Relaxed structures: FrAsH

Films of FrAsH with (010) faces were cut to different thicknesses. Each has the bulk's composition, and bare surfaces. Indices refer to the conventional cell of the ordered crystal (C2/m). The in-plane lattice was held at the bulk's, and all atoms relaxed.

FrAsH (C2/m), relaxed in PBEsol:
{"group": "C2/m", "cell": {"a": 12.007, "b": 5.738, "c": 5.006, "beta": 94.24}, "sites": [["As", "4i", 0.0724, 0.5, 0.3345], ["Fr", "4i", 0.1343, 0, 0.8004], ["H", "4i", 0.1667, 0.5, 0.5658]]}

The (010) surface of FrAsH (C2/m), 5.7 Å film, relaxed in r2SCAN:
12
Lattice="5.2247 0.0899 0 -0.7113 12.3382 0 0 0 15.8671" pbc="T T F"
Fr 0.169 2.941 5.904
Fr 4.344 9.487 5.904
As 2.735 5.106 7.375
As 1.779 7.322 7.375
H 3.047 1.866 7.461
H 1.466 10.562 7.461
H 1.822 4.393 8.406
H 2.691 8.035 8.406
As 2.134 1.153 8.492
As 2.379 11.276 8.492
Fr 4.7 3.318 9.963
Fr -0.186 9.11 9.963

The (010) surface of FrAsH (C2/m), 5.7 Å film, relaxed in PBEsol:
12
Lattice="5.0042 -0.0012 0 -0.8902 11.9774 0 0 0 15.8671" pbc="T T F"
Fr 0.104 2.756 5.906
Fr 4.01 9.22 5.906
As 2.59 4.906 7.352
As 1.524 7.07 7.352
H 2.863 1.861 7.487
H 1.251 10.115 7.487
H 1.697 4.127 8.38
H 2.418 7.849 8.38
As 1.969 1.081 8.515
As 2.145 10.895 8.515
Fr 4.455 3.231 9.961
Fr -0.341 8.745 9.961

The (010) surface of FrAsH (C2/m), 8.6 Å film, relaxed in r2SCAN:
18
Lattice="5.2247 0.0899 0 -0.7113 12.3382 0 0 0 18.7342" pbc="T T F"
As 1.814 0.982 6.418
As 2.7 11.446 6.418
H 2.946 2.032 6.551
Fr 0.574 4.12 6.621
Fr 3.94 8.308 6.621
H 1.568 10.396 6.551
Fr 4.003 1.526 9.367
H 2.055 4.204 9.367
As 3.123 5.313 9.367
As 1.391 7.115 9.367
H 2.459 8.224 9.367
Fr 0.51 10.902 9.367
Fr 0.574 4.12 12.113
Fr 3.94 8.308 12.113
H 2.946 2.032 12.183
H 1.568 10.396 12.183
As 1.814 0.982 12.316
As 2.7 11.446 12.316

The (010) surface of FrAsH (C2/m), 8.6 Å film, relaxed in PBEsol:
18
Lattice="5.0042 -0.0012 0 -0.8902 11.9774 0 0 0 18.7342" pbc="T T F"
As 1.678 0.902 6.484
H 2.813 1.977 6.545
H 1.301 9.999 6.545
As 2.436 11.074 6.484
Fr 0.514 4.05 6.603
Fr 3.601 7.926 6.603
Fr 3.857 1.488 9.367
H 1.865 3.974 9.367
As 2.94 5.106 9.367
As 1.174 6.87 9.367
H 2.249 8.002 9.367
Fr 0.257 10.489 9.367
Fr 0.514 4.05 12.131
Fr 3.601 7.926 12.131
As 1.678 0.902 12.25
H 2.813 1.977 12.19
H 1.301 9.999 12.19
As 2.436 11.074 12.25

The (010) surface of FrAsH (C2/m), 11.5 Å film, relaxed in r2SCAN:
24
Lattice="5.2247 0.0899 0 -0.7113 12.3382 0 0 0 21.6013" pbc="T T F"
Fr 0.501 4.037 6.302
Fr 4.012 8.391 6.302
As 1.771 0.943 6.933
As 2.742 11.485 6.933
H 2.854 2.041 7.016
H 1.659 10.387 7.016
As 3.135 5.328 8.799
As 1.379 7.1 8.799
H 2.09 4.202 8.907
H 2.423 8.226 8.907
Fr 4.021 1.644 9.782
Fr 0.492 10.784 9.782
Fr 0.848 4.615 11.819
Fr 3.666 7.814 11.819
H 2.779 2.057 12.694
H 1.734 10.371 12.694
As 1.734 0.931 12.802
As 2.779 11.497 12.802
H 2.015 4.218 14.585
H 2.498 8.211 14.585
As 3.098 5.316 14.669
As 1.415 7.112 14.669
Fr 4.368 2.222 15.299
Fr 0.145 10.206 15.299

The (010) surface of FrAsH (C2/m), 11.5 Å film, relaxed in PBEsol:
24
Lattice="5.0042 -0.0012 0 -0.8902 11.9774 0 0 0 21.6013" pbc="T T F"
Fr 0.408 3.91 6.313
Fr 3.706 8.066 6.313
As 1.642 0.875 6.957
As 2.472 11.102 6.957
H 2.716 2.003 7.088
H 1.398 9.973 7.088
As 2.941 5.113 8.837
As 1.173 6.864 8.837
H 1.879 3.972 8.921
H 2.235 8.004 8.921
Fr 3.837 1.534 9.787
Fr 0.277 10.442 9.787
Fr 0.722 4.453 11.815
Fr 3.392 7.523 11.815
H 2.68 2.015 12.68
H 1.434 9.961 12.68
As 1.618 0.875 12.764
As 2.496 11.101 12.764
H 1.843 3.985 14.514
H 2.271 7.991 14.514
As 2.918 5.113 14.645
As 1.196 6.863 14.645
Fr 4.151 2.077 15.288
Fr -0.037 9.899 15.288
